Relaxed surfaces of Sr3FeN3 (P63/m)

Miller indices refer to the conventional cell with roughly a = 7.6 Å, c = 5.3 Å. A slab's termination, or an adsorbate's site, needn't be the most stable one. Unless it was free, the lattice is the bulk crystal's, which may come from another functional.

A (0001) slab (4 Fe, 12 N and 12 Sr atoms), relaxed in r2SCAN:
28
Lattice="7.6124 0 0 -3.8062 6.5925 0 0 0 23.3265" pbc="T T F"
Sr 5.259 0.503 7.714
Sr 1.612 1.787 7.714
Sr 4.548 4.303 7.714
N -0.793 2.855 7.78
Fe 0 4.395 7.806
N 1.73 4.478 7.78
N -0.937 5.851 7.78
N 4.811 0.783 10.299
N 2.079 2.035 10.299
Fe 3.806 2.198 10.287
Sr -0.73 2.399 10.35
N 4.529 3.774 10.299
Sr 2.094 4.761 10.35
Sr -1.364 6.025 10.35
Sr 5.171 0.567 12.976
Sr 1.712 1.831 12.976
N -0.722 2.818 13.027
Sr 4.536 4.194 12.976
Fe 0 4.395 13.04
N 1.727 4.558 13.027
N -1.004 5.809 13.027
N 4.743 0.741 15.546
N 2.076 2.114 15.546
Fe 3.806 2.198 15.52
N 4.599 3.737 15.546
Sr -0.742 2.29 15.612
Sr 2.194 4.805 15.612
Sr -1.452 6.09 15.612

A (10-11) slab (6 Fe, 18 N and 18 Sr atoms), relaxed in r2SCAN:
42
Lattice="7.6124 0 0 3.8062 8.449 0 0 0 27.5608" pbc="T T F"
Sr 2.262 1.151 7.811
Sr 8.492 4.85 8.29
N 4.544 0.44 8.543
Sr 10.687 7.892 9.241
N 6.723 3.738 9.456
N 5.88 7.683 9.455
Fe 7.608 7.692 9.462
N 1.798 2.713 9.754
Sr 4.616 2.529 9.998
Fe 7.712 2.528 10.085
N 8.643 6.515 10.21
N 6.986 1.268 11.034
Sr 6.069 5.589 11.033
Sr 1.783 0.575 11.684
Sr 2.077 4.54 11.779
N 4.533 3.769 12.409
Sr 9.015 8.047 12.392
Sr 6.899 2.707 13.292
N 6.601 7.005 13.256
Fe 3.811 2.558 13.423
N 2.085 2.451 13.545
N 9.328 6.002 14.017
Fe 7.602 5.895 14.139
N 4.812 1.447 14.306
Sr 4.514 5.746 14.27
Sr 2.398 0.406 15.17
N 6.88 4.684 15.153
Sr 9.336 3.913 15.783
Sr 9.63 7.878 15.878
Sr 5.344 2.864 16.529
N 4.427 7.185 16.528
N 2.77 1.938 17.352
Fe 3.7 5.925 17.477
Sr 6.797 5.924 17.564
N 9.615 5.74 17.808
Fe 3.804 0.761 18.1
N 5.533 0.77 18.107
N 4.689 4.715 18.106
Sr 0.725 0.561 18.322
N 6.868 8.014 19.019
Sr 2.92 3.602 19.272
Sr 9.151 7.302 19.751

A (20-21) slab (8 Fe, 24 N and 24 Sr atoms), relaxed in r2SCAN:
56
Lattice="7.6124 0 0 3.8062 12.4562 0 0 0 27.7021" pbc="T T F"
Sr 6.083 11.657 7.935
N 8.365 11.239 8.812
N 1.942 1.114 9.422
Sr 5.708 4.686 9.426
N 7.144 2.782 9.467
Sr 4.789 1.208 9.553
Fe 7.856 1.267 9.618
Sr 10.708 10.423 9.727
Sr 8.666 7.26 9.919
N 5.906 10.276 10.024
Fe 7.636 10.32 10.036
Sr 1.967 3.561 10.453
N 7.021 0.246 10.757
N 6.595 6.359 11.056
N 8.681 9.449 11.133
N 4.456 3.217 11.272
Sr 5.584 12.268 11.72
N 9.297 5.796 12.045
Sr 6.069 8.757 12.144
Sr 6.848 2.478 12.347
Fe 7.591 5.675 12.29
Sr 4.438 5.591 12.432
Fe 3.783 2.349 12.648
Sr 9.013 11.618 12.693
N 2.059 2.237 12.815
Sr 9.694 8.176 13.272
N 6.897 4.827 13.637
N 4.804 1.589 13.835
N 6.607 10.875 13.866
N 4.513 7.637 14.063
Sr 1.717 4.288 14.429
N 9.352 10.227 14.886
Sr 2.397 0.846 15.008
Fe 7.628 10.115 15.053
Sr 6.972 6.874 15.268
Fe 3.82 6.789 15.411
Sr 4.563 9.987 15.354
Sr 5.342 3.707 15.557
N 2.114 6.668 15.656
Sr 5.827 0.196 15.981
N 6.955 9.248 16.429
N 2.73 3.015 16.568
N 4.816 6.105 16.645
N 4.389 12.219 16.944
Sr 9.444 8.903 17.248
Fe 3.774 2.145 17.665
N 5.505 2.188 17.677
Sr 2.745 5.205 17.782
Sr 0.703 2.041 17.974
Fe 3.555 11.197 18.083
Sr 6.622 11.256 18.148
N 4.266 9.682 18.234
Sr 5.703 7.779 18.274
N 9.469 11.35 18.279
N 3.046 1.225 18.889
Sr 5.328 0.807 19.766

A (10-12) slab (10 Fe, 30 N and 30 Sr atoms), relaxed in r2SCAN:
70
Lattice="7.6124 0 0 0 14.2045 0 0 0 28.0789" pbc="T T F"
Sr 4.689 14.089 7.764
N 2.758 12.827 8.49
Sr 2.251 4.728 8.653
Sr 0.606 11.6 8.726
N 5.463 11.727 8.771
Fe 3.753 11.525 8.941
N 4.526 3.852 9.141
Sr 6.848 2.698 9.513
N 3.048 10.061 9.476
Fe 3.776 2.439 9.663
N 2.044 2.466 9.67
Sr 5.455 9.174 9.718
N 4.795 1.089 10.039
Sr 1.47 8.215 10.209
Sr 2.209 14.193 10.544
N 6.771 6.964 10.684
N 1.863 5.754 10.965
Sr 5.798 12.984 11.046
Sr 4.691 5.433 11.145
Fe 0.126 5.607 11.108
N 0.636 12.1 11.37
N 6.98 4.149 11.688
Fe 7.57 10.631 11.992
Sr 3.055 10.838 11.964
Sr 1.746 3.172 12.149
N 5.852 10.434 12.074
N 0.987 9.33 12.517
Sr 5.161 1.961 12.594
Sr 6.27 8.054 13.041
N 2.765 0.754 13.121
Sr 2.167 6.88 13.444
N 5.475 13.745 13.611
Sr 0.663 13.481 13.731
Fe 3.743 13.641 13.676
N 4.617 5.94 13.793
Sr 6.946 4.659 14.344
N 2.992 12.2 14.282
Fe 3.867 4.499 14.4
N 2.134 4.395 14.464
Sr 5.442 11.26 14.631
N 4.845 3.181 14.954
Sr 1.34 10.086 15.034
Sr 2.449 1.974 15.481
N 6.622 8.81 15.558
Sr 5.864 0.764 15.926
N 1.758 7.706 16.001
Sr 4.554 7.302 16.112
Fe 0.039 7.509 16.083
N 0.63 13.991 16.387
N 6.973 6.04 16.705
Sr 2.919 12.707 16.931
Sr 1.812 5.155 17.029
Fe 7.484 12.533 16.967
N 5.747 12.386 17.11
N 0.838 11.175 17.391
Sr 5.401 3.947 17.531
Sr 6.14 9.925 17.866
N 2.814 2.847 18.036
Fe 3.834 1.496 18.412
N 5.565 1.469 18.406
Sr 2.155 8.967 18.357
Sr 0.762 1.237 18.562
N 4.562 8.079 18.599
N 3.084 0.084 18.935
Fe 3.857 6.615 19.134
N 2.147 6.413 19.304
Sr 7.005 6.54 19.349
Sr 5.358 13.412 19.423
N 4.852 5.313 19.585
Sr 2.921 4.051 20.311

A (11-22) slab (10 Fe, 30 N and 30 Sr atoms), relaxed in r2SCAN:
70
Lattice="9.2667 0 0 0 13.185 0 0 0 27.5961" pbc="T T F"
Sr 7.636 2.77 7.909
Sr 2.393 2.291 8.355
N 2.169 4.694 8.709
Sr 1.829 7.116 8.775
N 6.143 0.901 8.998
N 5.967 3.717 9.359
Fe 0.728 4.497 9.578
Fe 5.297 2.191 9.652
N 0.128 2.865 9.712
Sr 4.845 9.028 10.014
N 0.022 5.962 10.161
Sr 4.277 12.57 10.22
Sr 4.068 4.918 10.411
N 3.78 1.936 10.458
Sr 8.016 0.37 10.618
Sr 8.401 8.424 10.784
N 8.258 11 10.857
N 3.17 7.365 10.963
N 3.021 10.281 11.2
Sr 7.468 4.375 11.268
Fe 2.337 8.752 11.629
Fe 6.821 10.912 11.709
Sr 1.632 2.394 11.948
N 6.263 9.309 12.074
N 5.972 12.361 12.155
Sr 0.948 11.343 12.435
Sr 1.193 6.008 12.519
N 0.914 8.625 12.643
Sr 5.161 1.831 12.783
N 5.179 4.591 12.845
N 9.168 0.776 13.094
Sr 4.896 7.186 13.126
N 9.006 3.768 13.398
Sr 4.309 10.792 13.42
Fe 8.393 2.187 13.747
Fe 3.777 4.407 13.849
N 3.164 2.827 14.197
Sr 7.86 8.987 14.176
N 3.001 5.818 14.502
Sr 7.273 12.594 14.47
N 6.991 2.004 14.75
Sr 7.009 4.763 14.813
N 1.988 11.154 14.953
Sr 1.709 0.587 15.077
Sr 1.954 8.437 15.161
N 6.197 7.419 15.441
N 5.906 10.471 15.522
Sr 1.271 4.2 15.648
Fe 5.348 8.868 15.887
Fe 0.565 11.027 15.967
Sr 4.701 2.22 16.328
N 9.147 9.498 16.396
N 8.999 12.415 16.633
N 3.911 8.779 16.739
Sr 3.767 11.355 16.812
Sr 4.153 6.225 16.978
N 8.389 4.659 17.138
Sr 8.101 1.676 17.185
N 2.88 0.632 17.435
Sr 7.892 7.21 17.376
Sr 7.324 10.751 17.582
N 2.776 3.729 17.883
Fe 6.872 4.403 17.944
Fe 2.175 2.098 18.018
N 6.201 2.877 18.237
N 6.026 5.693 18.598
Sr 1.073 12.664 18.822
N 0.734 1.9 18.886
Sr 0.51 4.304 19.241
Sr 4.534 3.824 19.687
